Relaxed structures from a DFT study of interstitial Mo in Ta2O5 (C2/c)

They can include metastable forms and reference structures, such as a clean host or a free molecule. Learned potentials proposed many of the starting structures, and made any amorphous part.

A periodic cell (MoO50Ta20, charge +5, net moment 1 μB), relaxed in DD-RSH-CAM:
71
Lattice="6.4114 -7.3006 0.0282 -7.7548 -2.4335 5.341 -5.068 -7.3006 -5.3974" pbc="T T T"
Ta -0.834 -13.501 -4.07
Ta -3.567 -10.88 -3.998
O -5.384 -6.709 -4.047
Ta -3.545 -6.35 -3.843
O -1.748 -10.063 -3.366
O -1.778 -14.953 -3.335
O 2.092 -11.784 -2.924
O -4.226 -9.424 -2.878
O -0.79 -12.409 -2.604
O -7.189 -10.018 -2.619
O -0.808 -7.528 -2.604
O -3.273 -11.83 -2.094
O 3.133 -9.354 -1.987
O -3.302 -6.936 -2.01
Ta -7.821 -8.594 -1.48
Ta -1.386 -6.016 -1.453
Ta -4.109 -13.371 -1.413
Ta -1.415 -10.931 -1.446
O -6.077 -7.874 -1.372
O 0.366 -10.301 -1.309
Ta -4.31 -8.565 -1.257
O 0.371 -5.367 -1.312
O -6.064 -12.856 -1.209
Ta 2.132 -6.052 -1.163
Ta 2.166 -10.848 -1.139
O -8.823 -11.848 -0.754
O -2.535 -14.302 -0.712
O -2.446 -9.394 -0.701
O 4.034 -6.894 -0.655
O -2.433 -4.491 -0.709
O -4.949 -10.02 -0.162
O -4.933 -5.153 -0.232
O 1.507 -2.715 -0.19
O 1.534 -7.544 -0.095
O -4.99 -14.859 -0.021
O -1.66 -11.944 0.074
O -7.844 -9.515 0.099
O -1.443 -6.999 0.097
O -1.415 -2.111 0.117
O -7.715 -14.155 0.171
O -10.339 -10.142 0.599
O -3.953 -7.641 0.633
O -3.941 -2.768 0.618
Mo -6.145 -13.531 0.725
O -4.274 -12.569 0.667
O 2.573 -5.165 0.661
Ta -8.517 -10.949 1.218
Ta -2.068 -8.459 1.165
Ta -8.556 -6.113 1.221
Ta -1.983 -3.598 1.17
O -0.331 -9.224 1.277
O -6.807 -6.781 1.256
Ta -5.043 -6.132 1.287
O -0.27 -4.316 1.35
O -6.696 -11.73 1.393
Ta 1.41 -8.567 1.437
Ta -4.873 -10.736 1.518
O -3.063 -5.186 1.924
O -3.12 -10.044 1.99
O -9.596 -7.653 1.979
O -5.567 -4.644 2.448
O -5.685 -9.392 2.544
O 0.753 -7.052 2.501
O -8.588 -5.105 2.727
O -2.103 -7.574 2.779
O -4.578 -6.947 3.311
O -4.615 -2.113 3.296
Ta -2.886 -6.005 3.615
Ta -2.717 -10.89 3.915
O -0.946 -10.291 3.988
Ta -5.591 -3.698 3.999

A periodic cell (MoO50Ta20, charge +4, net moment 2 μB), relaxed in DD-RSH-CAM:
71
Lattice="6.4114 -7.3006 0.0282 -7.7548 -2.4335 5.341 -5.068 -7.3006 -5.3974" pbc="T T T"
Ta -0.808 -13.458 -4.092
O -5.381 -6.735 -4.055
Ta -3.586 -10.892 -3.994
Ta -3.567 -6.293 -3.844
O -1.777 -14.944 -3.36
O -1.745 -10.056 -3.374
O 2.087 -11.854 -2.866
O -4.229 -9.438 -2.862
O -0.788 -12.405 -2.603
O -7.195 -10.017 -2.618
O -0.791 -7.529 -2.601
O -3.27 -11.83 -2.087
O 3.136 -9.361 -1.988
O -3.285 -6.949 -2.022
Ta -7.824 -8.572 -1.494
Ta -1.386 -6.022 -1.455
Ta -4.119 -13.38 -1.415
Ta -1.412 -10.921 -1.446
O -6.071 -7.868 -1.38
O -6.08 -12.835 -1.277
O 0.364 -10.289 -1.319
Ta -4.303 -8.552 -1.257
O 0.368 -5.368 -1.315
Ta 2.157 -10.897 -1.195
Ta 2.127 -6.057 -1.172
O -2.521 -14.287 -0.722
O -8.83 -11.847 -0.743
O -2.442 -9.389 -0.702
O 4.005 -6.921 -0.662
O -2.435 -4.508 -0.707
O -4.939 -10.017 -0.162
O -4.935 -5.145 -0.202
O 1.503 -2.699 -0.171
O 1.515 -7.556 -0.111
O -4.98 -14.836 -0.044
O -7.761 -14.261 0.123
O -1.624 -11.93 0.074
O -7.848 -9.499 0.082
O -1.439 -7.002 0.096
O -1.425 -2.141 0.124
O -10.339 -10.112 0.612
O -3.952 -7.639 0.633
O -3.936 -2.782 0.619
Mo -6.132 -13.47 0.67
O -4.191 -12.558 0.699
O 2.541 -5.172 0.663
Ta -8.53 -10.93 1.209
Ta -2.058 -8.464 1.173
Ta -8.562 -6.095 1.224
Ta -2.028 -3.632 1.191
O -0.319 -9.214 1.29
O -6.8 -6.76 1.264
Ta -5.025 -6.123 1.319
O -0.286 -4.316 1.349
O -6.687 -11.697 1.363
Ta 1.444 -8.579 1.415
Ta -4.851 -10.74 1.512
O -3.107 -10.043 1.992
O -9.574 -7.645 1.982
O -3.091 -5.203 1.952
O -5.676 -9.398 2.539
O 0.775 -7.052 2.498
O -5.584 -4.634 2.476
O -8.574 -5.103 2.74
O -2.114 -7.577 2.773
O -4.602 -6.96 3.314
O -4.615 -2.105 3.305
Ta -2.887 -6.039 3.688
Ta -2.735 -10.911 3.939
O -0.962 -10.284 4.006
Ta -5.606 -3.673 4.014

A periodic cell (MoO50Ta20, charge +3, net moment 3 μB), relaxed in DD-RSH-CAM:
71
Lattice="6.4114 -7.3006 0.0282 -7.7548 -2.4335 5.341 -5.068 -7.3006 -5.3974" pbc="T T T"
Ta -0.79 -13.427 -4.116
O -5.385 -6.738 -4.057
Ta -3.594 -10.904 -3.991
Ta -3.572 -6.257 -3.896
O -1.777 -14.934 -3.377
O -1.759 -10.061 -3.377
O -4.242 -9.455 -2.851
O 2.12 -11.878 -2.841
O -0.786 -12.407 -2.6
O -7.194 -10.014 -2.623
O -0.804 -7.527 -2.604
O -3.269 -11.841 -2.075
O 3.129 -9.369 -1.994
O -3.282 -6.957 -2.039
Ta -7.82 -8.56 -1.507
Ta -1.405 -6.04 -1.457
Ta -4.125 -13.406 -1.403
Ta -1.42 -10.93 -1.449
O -6.063 -7.866 -1.381
O -6.062 -12.815 -1.276
O 0.362 -10.294 -1.33
Ta -4.288 -8.533 -1.269
O 0.355 -5.379 -1.321
Ta 2.15 -10.903 -1.193
Ta 2.118 -6.05 -1.18
O -8.843 -11.832 -0.75
O -2.487 -14.275 -0.734
O -2.442 -9.394 -0.704
O 3.992 -6.935 -0.663
O -2.441 -4.52 -0.702
O -4.931 -10.006 -0.159
O -4.931 -5.146 -0.189
O 1.497 -2.701 -0.163
O -4.943 -14.894 -0.102
O 1.506 -7.567 -0.129
O -7.816 -14.273 0.108
O -1.585 -11.926 0.081
O -7.883 -9.476 0.068
O -1.447 -7.017 0.09
O -1.444 -2.167 0.117
O -10.359 -10.117 0.605
O -3.945 -7.639 0.635
O -3.941 -2.788 0.623
Mo -6.047 -13.404 0.711
O -4.117 -12.545 0.698
O 2.508 -5.183 0.67
Ta -8.551 -10.93 1.202
Ta -2.067 -8.483 1.19
Ta -8.54 -6.098 1.227
Ta -2.049 -3.667 1.208
O -0.315 -9.207 1.296
O -6.772 -6.755 1.281
Ta -4.991 -6.115 1.345
O -6.732 -11.587 1.365
Ta 1.455 -8.569 1.408
O -0.297 -4.326 1.35
Ta -4.877 -10.759 1.497
O -3.111 -10.042 1.997
O -9.56 -7.641 1.967
O -3.104 -5.208 1.972
O -5.646 -9.381 2.537
O 0.778 -7.047 2.486
O -5.598 -4.626 2.483
O -8.567 -5.109 2.745
O -2.113 -7.561 2.764
O -4.604 -6.957 3.329
O -4.62 -2.102 3.299
Ta -2.867 -6.069 3.782
Ta -2.752 -10.925 3.944
O -0.978 -10.292 4.008
Ta -5.612 -3.663 4.019

A periodic cell (MoO50Ta20, charge +2, net moment 2 μB), relaxed in DD-RSH-CAM:
71
Lattice="6.4114 -7.3006 0.0282 -7.7548 -2.4335 5.341 -5.068 -7.3006 -5.3974" pbc="T T T"
Ta -0.801 -13.426 -4.1
Ta -3.622 -10.934 -3.954
O -5.398 -6.736 -4.047
Ta -3.594 -6.205 -3.891
O -1.782 -14.939 -3.361
O -1.78 -10.067 -3.358
O 2.093 -11.852 -2.858
O -4.267 -9.469 -2.827
O -0.796 -12.422 -2.577
O -7.214 -10.011 -2.616
O -0.807 -7.535 -2.585
O -3.278 -11.836 -2.045
O 3.115 -9.383 -1.983
O -3.293 -6.965 -2.027
Ta -7.843 -8.551 -1.477
O -6.104 -12.749 -1.4
Ta -1.457 -10.948 -1.437
O -6.075 -7.877 -1.364
Ta -1.43 -6.053 -1.437
Ta -4.184 -13.419 -1.315
O 0.333 -10.297 -1.325
Ta -4.297 -8.53 -1.258
O 0.337 -5.395 -1.312
Ta 2.113 -10.907 -1.187
Ta 2.11 -6.051 -1.181
O -2.446 -14.273 -0.709
O -8.866 -11.839 -0.729
O -2.46 -9.398 -0.685
O 3.975 -6.939 -0.651
O -2.466 -4.53 -0.698
O -4.893 -14.986 -0.174
O -4.95 -5.15 -0.177
O -4.941 -10.013 -0.137
O 1.489 -7.562 -0.106
O 1.482 -2.705 -0.12
O -7.82 -14.282 0.129
O -1.562 -11.919 0.113
O -7.886 -9.49 0.086
O -1.471 -7.027 0.107
O -1.474 -2.171 0.124
Mo -5.983 -13.419 0.595
O -10.368 -10.125 0.641
O -3.969 -2.786 0.633
O -4.058 -12.539 0.715
O -3.963 -7.642 0.652
O 2.493 -5.189 0.685
Ta -8.573 -10.942 1.222
Ta -2.094 -8.503 1.218
Ta -8.526 -6.1 1.239
Ta -2.093 -3.665 1.225
O -0.342 -9.211 1.315
O -6.767 -6.767 1.31
O -0.329 -4.323 1.344
O -6.75 -11.634 1.351
Ta 1.424 -8.536 1.446
Ta -4.987 -6.108 1.374
Ta -4.915 -10.806 1.499
O -3.135 -10.053 2.012
O -9.571 -7.635 1.975
O -3.143 -5.21 1.976
O 0.757 -7.069 2.526
O -5.62 -4.628 2.52
O -5.66 -9.418 2.56
O -2.144 -7.57 2.785
O -8.566 -5.117 2.767
O -4.631 -6.966 3.336
O -4.63 -2.116 3.328
Ta -2.86 -6.059 3.822
Ta -2.777 -10.935 3.951
O -1.001 -10.298 4.028
Ta -5.634 -3.665 4.06

A periodic cell (MoO50Ta20, charge +1, net moment 1 μB), relaxed in DD-RSH-CAM:
71
Lattice="6.4114 -7.3006 0.0282 -7.7548 -2.4335 5.341 -5.068 -7.3006 -5.3974" pbc="T T T"
Ta -0.796 -13.374 -4.145
O -5.434 -6.754 -4.078
Ta -3.659 -10.952 -3.968
Ta -3.663 -6.104 -3.994
O -1.792 -14.925 -3.367
O -1.793 -10.089 -3.39
O 2.184 -11.901 -2.814
O -4.268 -9.47 -2.832
O -0.806 -12.422 -2.598
O -7.226 -9.985 -2.594
O -0.821 -7.622 -2.578
O -3.287 -11.832 -2.045
O 3.094 -9.355 -2.025
O -3.323 -6.961 -2.018
Ta -7.887 -8.486 -1.518
O -6.064 -12.714 -1.381
Ta -1.467 -10.956 -1.436
O 0.32 -10.274 -1.393
O -6.102 -7.859 -1.386
Ta -1.586 -6.064 -1.414
Ta -4.288 -13.38 -1.285
Ta 2.092 -10.9 -1.281
Ta -4.323 -8.523 -1.27
O 0.295 -5.39 -1.27
Ta 2.126 -6.004 -1.236
O -2.457 -14.251 -0.7
O -8.849 -11.806 -0.727
O -2.469 -9.405 -0.694
O 3.935 -6.941 -0.695
O -2.473 -4.488 -0.685
O -4.955 -14.868 -0.161
O -4.958 -9.999 -0.161
O -4.921 -5.094 -0.174
O 1.463 -7.542 -0.142
O 1.482 -2.676 -0.114
O -7.884 -14.323 0.072
O -1.42 -11.892 0.105
O -1.467 -7.06 0.122
O -1.487 -2.123 0.104
O -7.861 -9.37 0.168
O -3.968 -12.498 0.644
O -10.361 -10.071 0.619
O -3.956 -7.625 0.631
O -3.969 -2.742 0.633
O 2.447 -5.187 0.67
Ta -8.585 -11.066 1.157
Ta -2.114 -8.53 1.217
Ta -8.539 -6.057 1.208
Ta -2.127 -3.592 1.214
O -6.772 -11.602 1.276
O -0.338 -9.192 1.327
O -6.646 -6.705 1.266
O -0.361 -4.291 1.316
Ta -4.971 -10.973 1.387
Ta 1.426 -8.499 1.402
Ta -4.859 -6.022 1.381
O -9.551 -7.714 1.917
O -3.166 -10.059 1.986
Mo -7.538 -8.401 2.03
O -3.102 -5.176 1.986
O -5.691 -9.415 2.446
O -5.602 -4.591 2.534
O 0.794 -7.039 2.561
O -2.147 -7.558 2.775
O -8.584 -5.132 2.78
O -4.613 -6.936 3.34
O -4.628 -2.091 3.345
Ta -2.806 -10.913 3.899
Ta -2.762 -6.09 3.906
O -1.022 -10.272 3.998
Ta -5.657 -3.627 4.071

A periodic cell (MoO50Ta20), relaxed in DD-RSH-CAM:
71
Lattice="6.4114 -7.3006 0.0282 -7.7548 -2.4335 5.341 -5.068 -7.3006 -5.3974" pbc="T T T"
Ta -0.801 -13.411 -4.107
Ta -3.614 -10.95 -3.971
O -5.423 -6.765 -4.047
Ta -3.667 -6.056 -3.934
O -1.782 -14.941 -3.366
O -1.804 -10.071 -3.36
O 2.099 -11.854 -2.777
O -4.274 -9.488 -2.823
O -0.792 -12.427 -2.561
O -7.201 -10.005 -2.621
O -0.839 -7.543 -2.575
O -3.259 -11.814 -2.042
O 3.137 -9.39 -1.968
O -3.317 -6.967 -2.024
Ta -7.837 -8.543 -1.485
O -6.039 -12.661 -1.44
Ta -1.457 -10.951 -1.43
O -6.067 -7.881 -1.358
Ta -1.472 -6.085 -1.425
Ta -4.174 -13.394 -1.308
O 0.325 -10.269 -1.318
Ta -4.289 -8.547 -1.257
Ta 2.112 -6.082 -1.263
O 0.315 -5.437 -1.333
Ta 2.101 -10.877 -1.164
O -2.419 -14.274 -0.721
O -8.884 -11.832 -0.742
O -2.45 -9.405 -0.678
O 3.975 -6.942 -0.652
O -2.465 -4.528 -0.685
O -4.944 -14.969 -0.293
O -4.922 -10.047 -0.143
O 1.495 -7.574 -0.116
O -4.934 -5.127 -0.13
O 1.473 -2.694 -0.12
O -1.507 -11.926 0.114
O -7.906 -9.463 0.078
O -1.494 -7.047 0.117
O -1.478 -2.174 0.102
O -7.829 -14.296 0.182
Mo -5.931 -13.347 0.611
O -10.401 -10.074 0.597
O -3.925 -12.632 0.699
O -3.954 -7.652 0.67
O 2.473 -5.197 0.69
O -3.962 -2.775 0.657
Ta -8.659 -10.912 1.209
Ta -8.488 -6.125 1.249
Ta -2.095 -3.668 1.223
O -6.885 -11.611 1.3
O -0.353 -9.192 1.333
Ta -2.138 -8.538 1.268
O -6.713 -6.778 1.322
O -0.328 -4.322 1.327
Ta -4.992 -11.008 1.427
Ta 1.415 -8.504 1.449
Ta -4.939 -6.098 1.42
O -3.127 -10.079 2.009
O -9.565 -7.63 1.961
O -3.116 -5.201 1.999
O 0.78 -7.03 2.5
O -5.614 -4.618 2.537
O -5.664 -9.505 2.568
O -2.134 -7.559 2.816
O -8.536 -5.135 2.77
O -4.63 -2.105 3.32
O -4.616 -6.976 3.353
Ta -2.795 -10.93 3.922
Ta -2.768 -6.042 3.915
O -1.015 -10.292 4.01
Ta -5.642 -3.635 4.074

A periodic cell (MoO50Ta20, charge +2), relaxed in DD-RSH-CAM:
71
Lattice="6.4114 -7.3006 0.0282 -7.7548 -2.4335 5.341 -5.068 -7.3006 -5.3974" pbc="T T T"
Ta -0.795 -13.373 -4.126
O -5.428 -6.748 -4.078
Ta -3.674 -10.962 -3.964
Ta -3.66 -6.103 -4.005
O -1.786 -14.928 -3.352
O -1.791 -10.076 -3.374
O 2.197 -11.908 -2.807
O -4.275 -9.477 -2.835
O -0.803 -12.416 -2.587
O -7.226 -10 -2.568
O -0.746 -7.562 -2.643
O -3.284 -11.83 -2.048
O 3.092 -9.353 -2.025
O -3.303 -6.975 -2.027
Ta -7.899 -8.49 -1.507
O -6.063 -12.716 -1.386
Ta -1.469 -10.949 -1.433
O 0.317 -10.266 -1.397
O -6.11 -7.862 -1.392
Ta -1.641 -6.061 -1.399
Ta -4.288 -13.381 -1.297
Ta 2.082 -10.892 -1.286
Ta -4.341 -8.535 -1.27
O 0.283 -5.448 -1.32
Ta 2.156 -6.025 -1.23
O -2.457 -14.249 -0.694
O -8.829 -11.787 -0.734
O -2.472 -9.404 -0.693
O 3.932 -6.94 -0.693
O -2.475 -4.493 -0.679
O -4.951 -14.864 -0.165
O -4.96 -10.004 -0.163
O -4.927 -5.098 -0.178
O 1.468 -7.55 -0.141
O 1.498 -2.682 -0.11
O -7.889 -14.322 0.078
O -1.42 -11.875 0.122
O -1.487 -7.058 0.105
O -1.49 -2.12 0.113
O -7.828 -9.314 0.234
O -3.961 -12.493 0.643
O -10.352 -10.071 0.612
O -3.964 -7.623 0.629
O -3.969 -2.75 0.635
O 2.444 -5.193 0.669
Ta -8.598 -11.099 1.136
Ta -2.126 -8.553 1.22
Ta -8.561 -6.019 1.202
Ta -2.132 -3.578 1.23
O -6.775 -11.607 1.267
O -0.345 -9.185 1.322
O -6.673 -6.737 1.251
O -0.367 -4.299 1.298
Ta -4.982 -10.979 1.386
Ta 1.424 -8.503 1.403
Ta -4.84 -6.009 1.378
O -9.532 -7.685 1.93
O -3.165 -10.066 1.988
Mo -7.506 -8.356 2.04
O -3.111 -5.182 1.977
O -5.67 -9.404 2.44
O -5.624 -4.611 2.531
O 0.795 -7.04 2.554
O -2.15 -7.56 2.77
O -8.579 -5.135 2.79
O -4.62 -6.94 3.344
O -4.626 -2.099 3.352
Ta -2.809 -10.916 3.906
Ta -2.754 -6.107 3.906
O -1.026 -10.272 3.999
Ta -5.67 -3.634 4.069

A periodic cell (MoO50Ta20, charge +1, atomic moments summing to 0.9 μB), relaxed in r2SCAN:
71
Lattice="6.4114 -7.3006 0.0282 -7.7548 -2.4335 5.341 -5.068 -7.3006 -5.3974" pbc="T T T"
Ta -0.792 -13.415 -4.081
Ta -3.613 -10.942 -3.973
O -5.402 -6.786 -4.019
Ta -3.611 -6.173 -3.893
O -1.777 -14.952 -3.363
O -1.781 -10.072 -3.358
O 2.082 -11.797 -2.876
O -4.276 -9.437 -2.858
O -7.162 -10.012 -2.56
O -0.764 -12.428 -2.519
O -0.802 -7.543 -2.512
O -3.256 -11.778 -2.021
O 3.134 -9.375 -1.964
O -3.297 -6.927 -1.999
Ta -7.824 -8.525 -1.452
O -6.029 -12.63 -1.448
Ta -1.421 -10.923 -1.405
Ta -1.415 -6.038 -1.391
Ta -4.149 -13.36 -1.314
O 0.354 -10.21 -1.303
Ta -4.285 -8.52 -1.256
O -6.058 -7.808 -1.349
O 0.345 -5.333 -1.309
Ta 2.126 -10.89 -1.168
Ta 2.132 -6.05 -1.243
O -2.406 -14.247 -0.708
O -8.874 -11.788 -0.733
O -2.442 -9.373 -0.684
O -2.456 -4.501 -0.692
O 3.98 -6.915 -0.645
O -4.927 -14.953 -0.19
O -4.959 -10.038 -0.189
O -4.95 -5.159 -0.193
O 1.464 -2.702 -0.157
O 1.468 -7.561 -0.129
O -7.871 -9.442 0.143
O -7.806 -14.273 0.201
O -1.479 -11.897 0.165
O -1.444 -7.009 0.172
O -1.444 -2.145 0.156
Mo -5.956 -13.294 0.59
O -3.93 -12.59 0.73
O -10.406 -10.105 0.652
O -3.945 -7.659 0.682
O 2.491 -5.194 0.718
O -3.951 -2.785 0.674
Ta -8.62 -10.91 1.253
O -0.334 -9.256 1.345
Ta -2.097 -8.521 1.286
O -6.716 -6.835 1.324
Ta -8.478 -6.116 1.275
O -0.312 -4.37 1.346
Ta -2.073 -3.66 1.257
O -6.844 -11.626 1.406
Ta -4.948 -10.92 1.431
Ta 1.427 -8.52 1.442
Ta -4.949 -6.112 1.398
O -3.119 -10.073 2.006
O -9.552 -7.64 1.978
O -3.126 -5.2 1.981
O -5.668 -9.435 2.536
O 0.76 -7.041 2.519
O -5.648 -4.588 2.479
O -8.501 -5.135 2.827
O -2.103 -7.56 2.859
O -4.613 -6.932 3.365
O -4.614 -2.087 3.359
Ta -2.775 -10.915 3.948
Ta -2.792 -6.008 3.909
O -1.004 -10.217 4.035
Ta -5.643 -3.637 4.043
